Relaxed structures from a DFT study of the Frank partial of vacancy type in BP (F-43m)

They can include metastable forms and reference structures, such as a clean host or a free molecule. Learned potentials proposed many of the starting structures, and made any amorphous part.

A clean dipole's atoms and cell (154 B and 154 P atoms), relaxed in r2SCAN:
308
Lattice="17.7738 -16.7685 -1.8326 15.8656 16.7685 1.4432 0 0 6.4152" pbc="T T T"
B 28.437 -5.079 -0.371
P 28.428 -3.072 -0.394
B 24.683 -2.623 -0.398
B 30.299 -2.354 -0.394
P 24.796 -8.817 -0.283
P 26.602 -5.893 -0.35
B 22.928 -5.663 -0.27
P 22.916 -3.683 -0.258
P 15.389 -14.444 -0.214
B 17.288 -13.794 -0.216
P 17.308 -11.833 -0.209
B 19.193 -11.161 -0.222
B 13.525 -11.125 -0.179
P 13.548 -9.16 -0.168
P 19.212 -9.201 -0.222
B 15.441 -8.61 -0.192
B 21.076 -8.463 -0.242
P 15.462 -6.683 -0.191
P 21.086 -6.499 -0.24
B 17.322 -6.066 -0.208
P 17.324 -4.153 -0.203
P 11.788 -3.873 -0.154
B 13.689 -3.468 -0.192
B 19.139 -3.486 -0.209
P 13.836 -1.592 -0.235
P 19.039 -1.596 -0.169
B 15.595 -0.959 -0.204
B 9.829 -8.143 -0.111
P 9.83 -6.151 -0.095
B 11.741 -5.794 -0.144
B 20.764 -0.932 -0.129
P 20.776 0.929 -0.083
B 6.146 -5.08 -0.042
P 6.167 -3.044 -0.022
B 8.073 -2.456 -0.024
P 2.329 -0.315 0.014
P 7.914 -0.195 0.121
B 6.049 0.403 0.066
B 22.646 1.132 0.206
B 25.609 0.299 1.011
P 27.485 -0.367 1.13
P 25.637 -3.233 1.214
B 27.48 -2.424 1.204
P 11.218 -1.305 1.25
P 33.135 -0.327 1.212
B 31.252 0.325 1.199
B 23.856 -8.227 1.327
P 23.865 -6.232 1.321
B 25.654 -5.288 1.254
P 12.954 0.908 1.35
P 25.557 2.475 1.254
B 27.455 3.069 1.253
P 27.496 5.094 1.283
P 18.24 -14.441 1.385
B 20.128 -13.756 1.382
P 14.463 -11.804 1.415
P 20.142 -11.783 1.378
B 16.359 -11.197 1.4
B 22.007 -11.042 1.362
P 16.382 -9.248 1.405
P 22.021 -9.058 1.356
B 18.262 -8.595 1.388
B 12.631 -8.45 1.446
P 18.274 -6.657 1.39
B 14.545 -6.03 1.417
B 20.129 -5.939 1.372
P 14.578 -4.126 1.41
P 20.113 -4.009 1.385
B 16.416 -3.518 1.404
B 21.943 -3.203 1.372
P 16.432 -1.604 1.406
B 13.035 -0.954 1.354
B 18.191 -0.964 1.433
B 14.688 1.593 1.4
P 14.535 3.481 1.443
B 16.36 4.144 1.448
P 21.936 5.748 1.432
P 16.34 6.059 1.449
B 23.828 6.157 1.35
B 18.206 6.673 1.442
P 23.824 8.146 1.361
P 18.21 8.604 1.436
B 20.107 9.153 1.422
P 20.115 11.126 1.422
P 14.431 11.167 1.448
B 16.319 11.837 1.44
P 16.324 13.8 1.44
B 18.222 14.45 1.439
P 10.74 -8.912 1.478
P 12.653 -6.509 1.45
P 7.047 -5.854 1.55
B 8.918 -5.357 1.528
B 10.882 -3.148 1.465
P 21.756 -1.301 1.473
P 18.166 0.947 1.456
B 19.941 1.571 1.513
P 20.013 3.446 1.456
B 10.72 3.696 1.481
B 21.918 3.811 1.481
P 10.707 5.682 1.49
B 12.556 6.508 1.468
P 12.557 8.475 1.467
B 8.827 8.856 1.501
B 14.426 9.205 1.453
P 8.943 -3.315 1.55
P 3.315 -2.983 1.596
B 5.212 -2.34 1.594
B 3.272 0.355 1.626
P 3.302 2.368 1.611
P 8.902 2.71 1.591
B 5.17 3.108 1.604
P 5.179 5.111 1.588
B 7.012 5.943 1.563
P 5.14 -0.3 1.65
B 23.004 0.251 1.774
B 8.788 0.649 1.756
P 24.694 -0.484 2.567
P 10.477 0.075 2.714
B 28.437 -5.079 2.836
P 28.428 -3.072 2.814
B 24.683 -2.622 2.809
B 30.299 -2.354 2.814
P 30.3 -0.341 2.792
B 28.422 0.328 2.758
P 28.403 2.363 2.84
B 30.301 2.991 2.84
P 24.796 -8.817 2.925
P 26.602 -5.893 2.858
B 22.928 -5.663 2.937
P 22.916 -3.683 2.949
B 11.968 1.334 2.941
B 24.696 3.341 2.908
P 24.73 5.361 2.93
B 26.599 5.865 2.903
P 15.389 -14.444 2.994
B 17.288 -13.794 2.992
P 17.308 -11.833 2.999
B 19.193 -11.161 2.986
B 13.525 -11.125 3.028
P 13.548 -9.16 3.04
P 19.212 -9.201 2.986
B 15.441 -8.61 3.015
B 21.076 -8.463 2.966
P 15.462 -6.683 3.016
P 21.086 -6.499 2.967
B 17.322 -6.066 3
P 17.324 -4.153 3.005
B 13.689 -3.468 3.015
B 19.139 -3.486 2.999
P 13.837 -1.592 2.972
P 19.039 -1.596 3.039
B 15.595 -0.959 3.004
P 15.545 0.953 3.011
P 19.128 6.013 3.045
B 21.023 6.483 3.036
P 21.027 8.434 3.021
B 22.912 8.917 2.98
B 17.264 9.245 3.043
P 17.272 11.197 3.041
B 19.172 11.808 3.031
P 13.479 13.77 3.044
B 15.368 14.446 3.044
B 9.829 -8.143 3.097
P 9.83 -6.151 3.113
B 11.741 -5.794 3.064
P 11.788 -3.873 3.054
B 20.763 -0.932 3.079
P 20.776 0.93 3.124
B 17.313 1.596 3.052
P 22.794 3.023 3.094
P 11.713 3.218 3.061
P 17.277 3.508 3.051
B 13.551 4.013 3.055
B 19.117 4.107 3.058
P 13.52 5.945 3.065
B 9.762 6.26 3.104
B 15.382 6.655 3.055
P 9.771 8.26 3.099
P 15.38 8.596 3.054
B 11.609 9.078 3.075
P 11.612 11.066 3.065
B 13.479 11.794 3.053
B 6.146 -5.08 3.166
P 6.167 -3.044 3.186
B 8.073 -2.456 3.184
P 2.329 -0.315 3.222
B 0.45 0.333 3.211
P 6.114 2.464 3.21
B 7.954 3.319 3.192
P 7.957 5.344 3.165
P 7.914 -0.196 3.329
B 6.049 0.403 3.273
B 22.646 1.132 3.414
B 25.608 0.299 4.218
P 27.485 -0.368 4.338
P 25.637 -3.233 4.422
B 27.48 -2.424 4.412
P 33.135 -0.327 4.42
B 31.252 0.325 4.406
B 23.856 -8.227 4.535
P 23.865 -6.232 4.529
B 25.654 -5.288 4.462
P 11.217 -1.304 4.457
P 25.557 2.475 4.461
B 27.455 3.069 4.46
P 27.496 5.094 4.491
P 18.24 -14.441 4.593
B 20.128 -13.756 4.589
P 14.463 -11.804 4.623
P 20.142 -11.783 4.586
B 16.359 -11.197 4.608
B 22.007 -11.042 4.57
P 16.382 -9.248 4.613
P 22.021 -9.058 4.564
B 18.262 -8.595 4.595
P 18.274 -6.657 4.598
B 14.545 -6.03 4.625
B 20.129 -5.939 4.58
P 14.578 -4.126 4.618
P 20.113 -4.009 4.593
B 16.416 -3.518 4.612
B 21.943 -3.203 4.579
P 16.432 -1.604 4.614
B 13.035 -0.954 4.561
B 18.191 -0.964 4.641
P 12.954 0.908 4.557
B 14.688 1.593 4.608
P 21.936 5.748 4.64
B 23.828 6.157 4.558
B 18.206 6.673 4.65
P 23.824 8.146 4.569
P 18.21 8.604 4.644
B 20.107 9.153 4.629
P 20.115 11.126 4.629
B 16.319 11.837 4.647
P 16.324 13.8 4.648
B 18.222 14.45 4.647
P 10.74 -8.912 4.685
B 12.631 -8.45 4.654
P 12.653 -6.509 4.658
B 8.918 -5.357 4.736
B 10.882 -3.147 4.673
P 21.756 -1.301 4.68
P 18.166 0.947 4.664
B 19.941 1.571 4.72
P 20.013 3.446 4.664
P 14.535 3.481 4.651
B 10.72 3.696 4.689
B 21.918 3.811 4.689
B 16.36 4.144 4.655
P 10.707 5.682 4.697
P 16.34 6.059 4.657
B 12.556 6.508 4.675
P 12.557 8.475 4.675
B 8.827 8.856 4.708
B 14.426 9.205 4.661
P 14.431 11.167 4.656
P 7.047 -5.854 4.757
P 8.943 -3.315 4.758
P 3.315 -2.983 4.804
B 5.212 -2.34 4.801
B 3.272 0.355 4.834
P 3.302 2.368 4.818
P 8.902 2.71 4.799
B 5.17 3.108 4.811
P 5.179 5.111 4.796
B 7.012 5.943 4.771
P 5.14 -0.3 4.858
B 23.003 0.251 4.981
B 8.788 0.649 4.964
P 24.694 -0.484 5.775
P 10.476 0.075 5.922
P 30.3 -0.341 5.999
B 28.422 0.328 5.966
P 28.403 2.363 6.048
B 30.301 2.991 6.047
B 11.968 1.334 6.149
B 24.696 3.34 6.116
P 24.73 5.361 6.137
B 26.599 5.865 6.111
P 15.545 0.953 6.219
B 21.023 6.483 6.244
P 21.027 8.434 6.229
B 22.912 8.917 6.188
P 17.272 11.197 6.249
B 19.172 11.808 6.239
B 17.313 1.596 6.26
P 22.794 3.023 6.302
P 11.713 3.218 6.269
P 17.277 3.508 6.259
B 13.551 4.013 6.262
B 19.117 4.107 6.265
P 13.52 5.945 6.273
P 19.128 6.013 6.252
B 9.762 6.26 6.312
B 15.382 6.655 6.263
P 9.771 8.26 6.307
P 15.38 8.596 6.261
B 11.609 9.078 6.282
B 17.264 9.245 6.25
P 11.612 11.066 6.272
B 13.479 11.794 6.261
P 13.479 13.77 6.252
B 15.368 14.446 6.252
B 0.45 0.333 6.419
P 6.114 2.464 6.418
B 7.954 3.319 6.4
P 7.957 5.344 6.372

A clean dipole's atoms and cell (156 B and 156 P atoms, net moment 1 μB), relaxed in r2SCAN:
312
Lattice="17.7752 -16.9687 -1.5442 15.8897 16.9687 1.6092 0 0 6.4152" pbc="T T T"
P 20.132 -1.619 -0.051
B 11.017 -8.458 0.048
P 16.627 -6.803 0.033
P 11.041 -6.515 0.03
B 12.939 -6.064 0.019
B 18.473 -6.14 0.035
P 12.983 -4.154 -0.013
P 18.457 -4.21 0.006
P 24.054 -3.68 0.048
B 14.826 -3.555 -0.011
B 20.264 -3.516 0.006
B 9.273 -3.138 0.007
P 14.882 -1.626 -0.047
B 16.652 -0.979 -0.044
P 16.568 -14.641 0.127
B 18.466 -13.963 0.124
P 18.485 -11.985 0.097
P 12.807 -11.913 0.085
B 14.705 -11.335 0.084
B 20.362 -11.269 0.098
P 14.736 -9.369 0.058
P 20.376 -9.29 0.074
B 16.612 -8.75 0.058
B 22.229 -8.502 0.076
P 22.235 -6.529 0.055
P 27.77 -5.871 0.119
B 24.073 -5.659 0.067
B 7.283 -5.335 0.055
P 7.319 -3.298 0.068
B 3.554 -2.347 0.081
P 3.487 -0.313 0.132
B 1.613 0.341 0.106
P 29.61 -3.074 0.155
B 25.833 -2.617 0.179
P 31.49 -0.349 0.182
B 29.605 0.315 0.22
B 7.173 0.612 0.251
P 25.839 -0.486 0.43
B 24.126 0.221 1.225
P 8.886 0.062 1.282
P 12.277 -1.605 1.527
P 22.861 -1.316 1.514
B 14.043 -0.968 1.548
P 19.26 0.939 1.527
P 13.988 0.956 1.536
B 10.396 1.319 1.482
B 15.757 1.619 1.547
B 21.046 1.561 1.48
B 23.064 3.785 1.528
P 13.846 -6.744 1.629
P 19.427 -6.732 1.646
B 15.707 -6.15 1.629
B 10.127 -5.79 1.631
P 15.721 -4.217 1.6
P 21.244 -4.038 1.622
P 10.185 -3.867 1.606
B 17.543 -3.571 1.601
B 12.098 -3.483 1.585
B 23.072 -3.214 1.626
P 17.507 -1.636 1.564
B 19.272 -0.982 1.55
P 10.124 3.201 1.588
P 21.15 3.439 1.554
P 15.686 3.552 1.577
B 11.959 4.025 1.589
B 17.512 4.191 1.575
P 23.095 5.724 1.588
P 11.917 5.966 1.611
P 17.507 6.127 1.6
B 8.16 6.209 1.623
B 13.768 6.718 1.612
B 19.37 6.715 1.6
P 8.173 8.197 1.625
P 13.758 8.676 1.633
P 19.381 8.657 1.626
B 9.995 9.09 1.639
B 21.273 9.167 1.631
B 15.63 9.369 1.635
P 19.42 -14.612 1.734
B 15.613 -13.979 1.724
P 15.645 -12.002 1.695
P 21.314 -11.888 1.708
B 17.535 -11.349 1.694
B 11.905 -11.163 1.678
B 23.164 -11.081 1.707
P 17.556 -9.384 1.669
P 11.93 -9.193 1.657
P 23.177 -9.085 1.685
B 13.819 -8.681 1.655
B 19.424 -8.687 1.671
B 25.005 -8.204 1.683
P 25.015 -6.216 1.68
P 8.204 -6.125 1.653
B 21.272 -5.976 1.65
B 26.815 -5.272 1.727
P 4.516 -3.042 1.677
B 6.436 -2.448 1.692
P 0.664 -0.33 1.707
P 4.479 2.438 1.685
P 26.731 2.451 1.738
B 28.644 3.043 1.727
B 6.338 3.276 1.684
P 6.341 5.295 1.653
B 24.998 6.109 1.659
P 25.008 8.089 1.657
P 21.286 11.147 1.654
P 15.635 11.336 1.657
B 11.845 11.892 1.668
B 17.528 11.989 1.66
P 17.539 13.968 1.681
B 13.72 14.604 1.693
P 26.795 -3.224 1.77
B 28.654 -2.426 1.769
P 28.658 -0.374 1.85
P 6.281 -0.22 1.82
B 32.445 0.32 1.777
B 4.409 0.382 1.753
B 26.772 0.29 1.979
B 23.766 1.108 2.786
P 9.649 -1.3 3.014
B 11.473 -0.965 3.115
B 21.861 -0.947 3.117
P 11.386 0.899 3.097
P 21.886 0.916 3.075
P 16.621 0.96 3.149
B 13.122 1.6 3.135
B 18.403 1.601 3.137
P 23.946 2.995 3.119
P 16.627 -6.803 3.24
P 11.041 -6.515 3.238
B 12.939 -6.064 3.226
B 18.473 -6.14 3.242
P 12.983 -4.154 3.195
P 18.457 -4.21 3.213
B 14.826 -3.555 3.197
B 20.264 -3.516 3.214
B 9.273 -3.138 3.215
P 14.882 -1.626 3.16
P 20.132 -1.619 3.156
B 16.652 -0.979 3.164
P 12.948 3.496 3.184
P 18.414 3.528 3.172
B 9.125 3.664 3.211
B 20.258 4.113 3.165
B 14.763 4.191 3.187
P 9.106 5.647 3.221
P 20.282 6.027 3.198
P 14.727 6.122 3.21
B 10.948 6.521 3.221
B 22.181 6.469 3.199
B 16.58 6.782 3.21
P 22.19 8.423 3.23
P 10.946 8.501 3.239
P 16.579 8.732 3.233
B 12.802 9.283 3.242
B 18.46 9.35 3.235
P 16.568 -14.641 3.335
B 18.466 -13.963 3.331
P 18.485 -11.985 3.305
P 12.807 -11.913 3.292
B 14.705 -11.335 3.291
B 20.362 -11.269 3.305
P 14.736 -9.369 3.266
P 20.376 -9.29 3.281
B 16.612 -8.749 3.266
B 11.017 -8.458 3.255
B 22.229 -8.502 3.283
P 22.235 -6.529 3.263
P 27.77 -5.871 3.326
B 24.073 -5.659 3.274
B 7.283 -5.335 3.263
P 24.054 -3.68 3.256
P 7.319 -3.298 3.276
B 3.554 -2.347 3.288
P 3.487 -0.313 3.339
B 1.613 0.341 3.314
P 29.597 2.346 3.344
P 7.293 2.67 3.296
B 3.528 3.082 3.28
B 25.86 3.305 3.296
P 25.909 5.319 3.28
B 24.084 8.858 3.257
P 12.801 11.266 3.266
P 18.474 11.321 3.258
B 20.377 11.903 3.263
B 14.68 11.975 3.267
P 14.68 13.955 3.29
B 16.577 14.629 3.29
P 29.61 -3.074 3.363
B 25.833 -2.617 3.386
P 31.49 -0.349 3.389
B 29.605 0.315 3.428
B 7.172 0.612 3.459
P 25.839 -0.486 3.638
B 24.126 0.22 4.434
P 8.886 0.061 4.489
P 12.277 -1.605 4.734
P 22.86 -1.317 4.722
P 19.26 0.939 4.735
P 13.988 0.956 4.743
B 10.396 1.319 4.689
B 21.046 1.561 4.687
B 23.064 3.786 4.735
P 13.846 -6.744 4.837
B 15.707 -6.15 4.837
B 10.127 -5.79 4.839
P 15.721 -4.217 4.808
P 21.244 -4.038 4.829
P 10.185 -3.867 4.813
B 17.543 -3.571 4.809
B 12.098 -3.483 4.792
B 23.072 -3.214 4.834
P 17.507 -1.636 4.771
B 14.043 -0.968 4.756
B 19.272 -0.982 4.758
B 15.757 1.619 4.754
P 10.124 3.201 4.796
P 21.15 3.439 4.762
P 15.686 3.552 4.784
B 11.959 4.025 4.797
B 17.512 4.191 4.782
P 23.095 5.724 4.796
P 11.917 5.966 4.818
P 17.507 6.127 4.807
B 8.16 6.209 4.831
B 13.768 6.718 4.819
B 19.37 6.715 4.808
P 8.173 8.197 4.833
P 13.758 8.676 4.841
P 19.381 8.657 4.834
B 9.995 9.09 4.847
B 21.273 9.167 4.839
B 15.63 9.369 4.842
P 19.42 -14.612 4.941
B 15.613 -13.979 4.932
P 15.645 -12.002 4.903
P 21.314 -11.888 4.916
B 17.535 -11.349 4.902
B 11.905 -11.163 4.886
B 23.164 -11.081 4.914
P 17.556 -9.384 4.877
P 11.93 -9.193 4.865
P 23.177 -9.085 4.893
B 13.819 -8.681 4.862
B 19.424 -8.687 4.878
B 25.005 -8.204 4.891
P 19.427 -6.732 4.854
P 25.015 -6.216 4.888
P 8.204 -6.125 4.86
B 21.272 -5.976 4.858
B 26.815 -5.272 4.935
P 4.516 -3.042 4.885
B 6.436 -2.448 4.9
P 0.664 -0.33 4.915
P 4.479 2.438 4.892
P 26.732 2.451 4.946
B 28.644 3.043 4.934
B 6.338 3.276 4.892
P 6.341 5.295 4.86
B 24.998 6.109 4.866
P 25.008 8.089 4.864
P 21.286 11.147 4.861
P 15.635 11.336 4.865
B 11.845 11.892 4.876
B 17.528 11.989 4.867
P 17.539 13.968 4.889
B 13.72 14.604 4.9
P 26.795 -3.224 4.978
B 28.654 -2.427 4.977
P 6.281 -0.22 5.027
B 32.445 0.32 4.984
B 4.409 0.382 4.961
P 28.658 -0.374 5.057
B 26.772 0.29 5.187
B 23.765 1.108 5.995
P 9.65 -1.301 6.222
B 11.473 -0.965 6.323
B 21.861 -0.947 6.325
P 11.386 0.899 6.305
P 21.886 0.916 6.283
B 13.122 1.6 6.343
B 18.403 1.601 6.345
P 23.946 2.995 6.326
P 16.622 0.96 6.357
P 12.948 3.496 6.392
P 18.414 3.528 6.379
B 9.125 3.664 6.419
B 20.258 4.113 6.373
B 14.763 4.191 6.394
P 9.106 5.647 6.428
P 20.282 6.027 6.405
P 14.727 6.122 6.417
B 10.949 6.521 6.428
B 22.181 6.469 6.406
B 16.58 6.782 6.417
P 22.19 8.423 6.438
P 10.946 8.501 6.446
P 16.579 8.732 6.441
B 12.802 9.283 6.45
B 18.46 9.35 6.443
P 7.293 2.67 6.503
B 3.528 3.082 6.488
B 25.86 3.306 6.503
P 25.909 5.319 6.487
B 24.084 8.858 6.464
P 12.801 11.266 6.473
P 18.474 11.321 6.466
B 20.377 11.903 6.471
B 14.68 11.975 6.474
P 14.68 13.955 6.498
B 16.577 14.629 6.497
P 29.597 2.346 6.552

The stacking fault alone (6 B and 6 P atoms), relaxed in r2SCAN:
12
Lattice="2.7779 0 1.6038 -0.926 15.7656 1.6038 0 0 3.2076" pbc="T T T"
B 1.389 5.591 1.604
B -0.463 10.829 1.604
P -0.463 12.791 1.604
B 0.463 0.331 3.208
P 0.463 2.315 3.208
B 2.315 2.976 3.208
P 2.315 4.937 3.208
B 0.463 8.21 3.208
P 0.463 10.174 3.208
P 1.389 7.556 4.811
B 1.389 13.449 4.811
P 1.389 15.434 4.811

A clean dipole's atoms and cell (154 B and 154 P atoms), relaxed in r2SCAN:
308
Lattice="17.1532 -16.9963 -1.6814 16.1725 16.9963 1.6364 0 0 6.4152" pbc="T T T"
B 24.422 -2.799 -0.237
P 15.374 -14.621 -0.07
B 17.285 -14 -0.075
P 17.336 -12.026 -0.067
B 19.221 -11.385 -0.072
B 13.627 -11.215 -0.053
P 19.236 -9.415 -0.067
P 24.787 -8.938 -0.091
B 15.53 -8.706 -0.055
B 21.089 -8.708 -0.075
P 21.081 -6.755 -0.071
B 17.397 -6.169 -0.053
B 22.899 -5.955 -0.088
P 26.555 -5.892 -0.127
B 28.38 -5.016 -0.095
P 22.838 -4.048 -0.091
P 28.354 -2.969 -0.094
B 8.274 -2.899 -0.072
B 30.294 -2.297 -0.077
P 13.661 -9.253 -0.049
B 9.983 -8.297 -0.032
P 15.549 -6.758 -0.048
P 10.011 -6.341 -0.026
B 11.894 -5.88 -0.029
B 6.33 -5.314 -0.029
P 17.4 -4.228 -0.043
P 11.942 -3.944 -0.019
B 19.219 -3.616 -0.046
B 13.811 -3.448 -0.027
P 6.393 -3.33 -0.032
B 2.719 -2.39 -0.02
P 19.293 -1.692 -0.006
P 13.891 -1.528 -0.01
B 21.121 -1.085 0.016
B 15.736 -0.942 -0.008
P 2.858 -0.373 -0.006
P 30.397 -0.274 -0.048
B 23.258 1.135 0.085
P 25.511 -3.236 1.393
P 18.225 -14.671 1.527
B 14.464 -13.92 1.541
P 20.166 -12.026 1.528
P 14.526 -11.937 1.547
B 16.409 -11.356 1.541
B 22.035 -11.297 1.523
P 16.438 -9.393 1.547
P 22.04 -9.295 1.525
B 18.299 -8.78 1.54
B 23.854 -8.404 1.516
P 18.302 -6.834 1.547
P 23.855 -6.435 1.511
B 20.131 -6.182 1.538
B 25.596 -5.332 1.466
P 20.089 -4.266 1.549
B 21.866 -3.608 1.532
B 27.385 -2.302 1.518
B 31.427 0.366 1.547
P 10.886 -9.032 1.564
B 12.763 -8.54 1.558
P 12.791 -6.595 1.563
P 7.228 -6.058 1.575
B 14.657 -6.07 1.56
B 9.104 -5.577 1.572
P 14.691 -4.135 1.568
P 9.154 -3.596 1.576
B 16.529 -3.555 1.567
B 11.043 -3.2 1.574
P 3.643 -3.091 1.581
B 5.564 -2.528 1.581
P 21.957 -1.748 1.617
P 16.608 -1.621 1.586
P 11.082 -1.262 1.58
B 18.44 -1.021 1.598
B 12.993 -0.846 1.582
P 5.776 -0.457 1.587
P 27.52 -0.17 1.621
B 3.876 0.283 1.592
P 18.575 0.906 1.596
P 13.146 1.048 1.587
B 20.419 1.473 1.605
B 14.98 1.655 1.593
P 3.95 2.316 1.599
B 5.859 3.025 1.596
P 9.655 2.99 1.591
B 27.867 3.285 1.601
P 20.468 3.391 1.61
P 15.012 3.589 1.596
B 22.351 3.833 1.632
B 11.346 4.051 1.59
B 16.844 4.195 1.602
P 5.839 5.091 1.599
P 27.925 5.26 1.594
P 22.382 5.788 1.616
P 11.313 5.981 1.588
B 7.621 6.071 1.593
P 16.845 6.139 1.602
B 24.255 6.274 1.599
B 18.702 6.714 1.608
B 13.141 6.767 1.593
P 24.275 8.232 1.6
P 13.136 8.728 1.592
P 18.719 8.666 1.607
B 9.407 9.074 1.576
B 20.594 9.197 1.61
B 15.001 9.412 1.599
P 20.626 11.168 1.61
P 15.018 11.384 1.601
B 16.913 12.013 1.607
P 16.971 13.99 1.613
P 25.993 2.81 1.681
P 24.122 0.4 1.772
B 23.764 -1.44 2.152
B 25.919 0.906 2.285
B 24.41 -2.811 2.979
P 15.374 -14.621 3.143
B 17.286 -14.002 3.137
P 17.336 -12.028 3.142
B 19.221 -11.387 3.136
P 19.236 -9.417 3.141
P 24.79 -8.944 3.116
B 21.088 -8.71 3.132
P 21.08 -6.757 3.136
B 22.896 -5.958 3.12
P 26.558 -5.895 3.079
B 28.385 -5.022 3.111
P 22.833 -4.055 3.117
P 28.363 -2.983 3.112
B 30.309 -2.303 3.13
B 13.627 -11.215 3.154
P 13.661 -9.253 3.16
B 15.53 -8.706 3.154
B 9.982 -8.297 3.166
P 15.549 -6.758 3.161
P 10.011 -6.341 3.165
B 17.397 -6.169 3.156
B 11.894 -5.879 3.161
B 6.331 -5.314 3.181
P 17.399 -4.229 3.167
P 11.942 -3.944 3.163
B 19.217 -3.617 3.163
B 13.811 -3.448 3.169
P 6.393 -3.33 3.191
B 8.274 -2.897 3.226
B 2.718 -2.39 3.184
P 19.29 -1.695 3.205
P 13.891 -1.528 3.174
B 21.113 -1.082 3.228
B 15.738 -0.942 3.181
B 10.261 -0.607 3.246
P 2.852 -0.372 3.187
P 30.468 -0.285 3.156
B 6.747 0.202 3.226
B 0.966 0.322 3.194
B 28.638 0.426 3.169
P 21.253 0.803 3.225
P 15.879 0.988 3.183
B 17.709 1.581 3.196
B 12.384 1.682 3.234
P 6.847 2.407 3.202
P 28.746 2.496 3.186
B 2.99 2.98 3.204
P 23.237 3.115 3.248
B 8.615 3.524 3.163
P 17.736 3.518 3.205
P 12.328 3.569 3.196
B 25.097 3.642 3.219
B 19.584 4.08 3.214
B 14.128 4.245 3.201
P 8.565 5.52 3.189
P 25.138 5.568 3.211
P 19.605 6.017 3.212
B 27.028 6.006 3.199
P 14.092 6.172 3.199
B 10.353 6.519 3.186
B 21.481 6.512 3.22
B 15.935 6.813 3.205
P 10.353 8.505 3.181
P 21.5 8.472 3.215
P 15.938 8.764 3.204
B 23.376 8.967 3.211
B 12.185 9.341 3.193
B 17.81 9.366 3.21
P 12.186 11.343 3.191
P 17.842 11.335 3.211
B 19.736 11.908 3.214
B 14.071 12.037 3.201
P 14.098 14.024 3.206
B 16.028 14.665 3.214
P 16.15 16.669 3.223
B 23.131 1.155 3.302
P 8.388 -0.961 3.623
P 10.585 1.225 3.651
B 25.929 0.894 4.178
P 25.514 -3.246 4.598
P 18.23 -14.671 4.737
B 14.444 -13.927 4.748
P 20.167 -12.025 4.738
B 16.406 -11.359 4.748
B 22.035 -11.297 4.731
P 22.04 -9.295 4.733
B 18.299 -8.781 4.748
B 23.855 -8.404 4.721
P 23.855 -6.436 4.717
B 20.132 -6.181 4.746
B 25.597 -5.335 4.671
B 21.869 -3.604 4.739
B 27.389 -2.305 4.704
P 27.543 -0.173 4.72
P 14.52 -11.941 4.755
P 16.437 -9.395 4.754
P 10.882 -9.03 4.772
B 12.759 -8.536 4.766
P 18.303 -6.835 4.755
P 12.785 -6.586 4.771
P 7.228 -6.064 4.783
B 14.653 -6.067 4.767
B 9.12 -5.635 4.779
P 20.091 -4.264 4.757
P 14.683 -4.13 4.776
P 9.184 -3.703 4.783
B 16.523 -3.553 4.774
B 11.076 -3.273 4.781
P 3.627 -3.097 4.788
B 5.528 -2.53 4.788
P 21.966 -1.742 4.825
P 16.594 -1.617 4.794
P 11.196 -1.369 4.787
B 18.429 -1.02 4.807
B 13.062 -0.858 4.79
P 5.661 -0.434 4.794
B 3.818 0.293 4.799
B 31.428 0.366 4.772
P 18.557 0.906 4.819
P 13.281 1.044 4.794
B 20.406 1.473 4.834
B 15.065 1.654 4.799
P 3.941 2.322 4.806
P 25.995 2.81 4.75
B 5.858 3.037 4.803
P 9.599 3.139 4.801
B 27.869 3.286 4.784
P 20.465 3.391 4.825
P 15.026 3.587 4.802
B 22.348 3.832 4.847
B 11.364 4.083 4.798
B 16.851 4.199 4.809
P 5.838 5.093 4.806
P 27.925 5.26 4.796
P 22.38 5.788 4.831
P 11.308 6.004 4.796
B 7.629 6.06 4.8
P 16.848 6.141 4.809
B 24.254 6.273 4.826
B 18.704 6.716 4.814
B 13.143 6.772 4.801
P 24.274 8.232 4.82
P 13.135 8.733 4.8
P 18.72 8.667 4.814
B 9.409 9.07 4.783
B 20.595 9.198 4.818
B 15.001 9.414 4.807
P 20.627 11.169 4.818
P 15.016 11.386 4.808
B 16.912 12.014 4.814
P 16.969 13.992 4.818
P 24.144 0.4 4.853
B 23.794 -1.436 5.314
P 10.586 1.225 5.929
P 8.388 -0.962 5.956
B 10.261 -0.608 6.331
B 6.747 0.201 6.363
B 0.979 0.321 6.412
B 28.495 0.463 6.381
P 21.319 0.793 6.429
P 15.873 0.988 6.418
B 17.696 1.582 6.423
B 12.384 1.681 6.355
P 6.847 2.407 6.401
P 28.701 2.501 6.394
B 2.992 2.981 6.415
B 8.615 3.526 6.437
P 17.732 3.519 6.417
B 25.137 3.508 6.426
P 12.328 3.568 6.4
B 19.579 4.082 6.424
B 14.128 4.244 6.403
P 8.565 5.52 6.41
P 25.162 5.502 6.419
P 19.602 6.019 6.421
B 27.032 5.999 6.406
P 14.092 6.171 6.405
B 10.353 6.519 6.403
B 21.477 6.513 6.428
B 15.936 6.812 6.411
P 10.353 8.506 6.393
P 21.497 8.472 6.423
P 15.938 8.763 6.412
B 23.371 8.971 6.419
B 12.185 9.342 6.403
B 17.81 9.364 6.417
P 12.186 11.344 6.401
P 17.839 11.332 6.418
B 19.731 11.904 6.421
B 14.071 12.038 6.412
P 14.099 14.025 6.418
B 16.032 14.665 6.426
P 16.157 16.669 6.446
P 23.257 3.093 6.455
